Relaxed structures from a DFT study of AlHCp adsorbed on Al/Co-terminated CoAl(110)

They can include metastable forms and reference structures, such as a clean host or a free molecule. Learned potentials proposed many of the starting structures, and made any amorphous part.

A slab (Al33C5Co32H6), relaxed in rev-vdW-DF2 with the first 32 atoms held:
76
Lattice="9.8332 0 0 -3.2777 9.2708 0 0 0 22.5" pbc="T T F"
Al 0 0 6
Co 2.458 0 6
Al 4.917 0 6
Co 7.375 0 6
Co -0.819 2.318 6
Al 1.639 2.318 6
Co 4.097 2.318 6
Al 6.555 2.318 6
Al -1.639 4.635 6
Co 0.819 4.635 6
Al 3.278 4.635 6
Co 5.736 4.635 6
Co -2.458 6.953 6
Al 0 6.953 6
Co 2.458 6.953 6
Al 4.917 6.953 6
Co 0.819 1.159 8.007
Al 3.278 1.159 8.007
Co 5.736 1.159 8.007
Al 8.194 1.159 8.007
Al 0 3.477 8.007
Co 2.458 3.477 8.007
Al 4.917 3.477 8.007
Co 7.375 3.477 8.007
Co -0.819 5.794 8.007
Al 1.639 5.794 8.007
Co 4.097 5.794 8.007
Al 6.555 5.794 8.007
Al -1.639 8.112 8.007
Co 0.819 8.112 8.007
Al 3.278 8.112 8.007
Co 5.736 8.112 8.007
Al 4.922 0.01 10.01
Al 9.83 0.005 10.005
Co -0.813 2.32 9.994
Al 1.638 2.315 10.047
Co 4.081 2.325 10.019
Al 6.568 2.314 10.018
Co 0.814 4.613 9.984
Al 3.292 4.624 10.037
Al 8.183 4.628 10.002
Co 5.721 4.651 10.019
Co -2.458 6.955 9.993
Al -0.014 6.961 10.011
Co 2.473 6.965 9.993
Al 4.922 6.954 10.043
Co -0.802 9.258 10.012
Co 4.096 9.268 9.989
Co 0.782 1.134 11.944
Co 5.732 1.158 11.935
Co 7.389 3.496 11.944
Al 1.664 5.759 11.873
Co 5.748 8.159 11.943
Co -0.829 5.792 11.962
Co 0.828 8.143 12.039
Al 3.242 1.16 12.072
Al 0 3.491 12.125
Co 2.473 3.502 12.117
Al 4.966 3.452 12.058
Co 4.066 5.781 12.108
Al 6.561 5.824 12.09
Al -1.67 8.12 12.13
Al 3.293 8.109 12.074
Al 8.179 1.179 12.152
H 1.486 8.21 13.434
Al 0.271 6.629 13.795
C 3.367 3.674 13.982
C 4.217 4.907 13.977
C 1.983 4.085 14.072
C 3.337 6.054 14.054
H 3.73 2.765 14.471
H 5.195 4.895 14.47
C 1.936 5.569 14.451
H 3.704 6.967 14.534
H 1.264 3.417 14.559
H 1.88 5.62 15.562

A slab (Al33C5Co32H6), relaxed in rev-vdW-DF2 with the first 32 atoms held:
76
Lattice="9.8332 0 0 -3.2777 9.2708 0 0 0 22.5" pbc="T T F"
Al 0 0 6
Co 2.458 0 6
Al 4.917 0 6
Co 7.375 0 6
Co -0.819 2.318 6
Al 1.639 2.318 6
Co 4.097 2.318 6
Al 6.555 2.318 6
Al -1.639 4.635 6
Co 0.819 4.635 6
Al 3.278 4.635 6
Co 5.736 4.635 6
Co -2.458 6.953 6
Al 0 6.953 6
Co 2.458 6.953 6
Al 4.917 6.953 6
Co 0.819 1.159 8.007
Al 3.278 1.159 8.007
Co 5.736 1.159 8.007
Al 8.194 1.159 8.007
Al 0 3.477 8.007
Co 2.458 3.477 8.007
Al 4.917 3.477 8.007
Co 7.375 3.477 8.007
Co -0.819 5.794 8.007
Al 1.639 5.794 8.007
Co 4.097 5.794 8.007
Al 6.555 5.794 8.007
Al -1.639 8.112 8.007
Co 0.819 8.112 8.007
Al 3.278 8.112 8.007
Co 5.736 8.112 8.007
Co 2.464 0.013 9.985
Al 4.924 0.005 10.017
Al 9.819 0.01 10.031
Co -0.807 2.317 10.008
Al 1.639 2.32 10.043
Co 4.096 2.318 9.988
Al 6.547 2.319 10.02
Co 0.801 4.648 10.012
Al 3.281 4.633 10.008
Co 5.736 4.633 9.982
Al 8.19 4.625 10.015
Al 0.01 6.948 10.012
Co 7.372 6.937 9.994
Co 2.453 6.959 10.002
Al 4.91 6.956 10.043
Co 4.104 9.258 10.012
Co 2.485 3.497 11.944
Co 7.365 3.486 11.942
Co 4.088 5.763 11.945
Al -1.676 8.145 11.902
Co 5.716 1.159 11.954
Co 0.787 8.106 11.983
Co 0.776 1.17 12.055
Al 3.283 1.164 12.092
Al 8.128 1.199 12.069
Al 0.022 3.492 12.093
Co -0.846 5.785 12.056
Al 1.68 5.782 12.104
Al 6.522 5.789 12.051
Al 3.244 8.096 12.131
Co 5.722 8.152 12.062
Al 4.92 3.47 12.157
H -1.146 5.494 13.541
Al -0.152 7.164 13.841
H 0.526 1.324 13.871
H 5.534 8.322 13.852
C 6.646 8.348 14.102
C 0.895 0.291 14.153
C -2.586 7.402 14.946
C 1.976 0.067 15.007
H 6.872 6.4 15.147
H 2.762 0.782 15.247
C -1.361 7.965 15.471
H -0.88 7.615 16.389
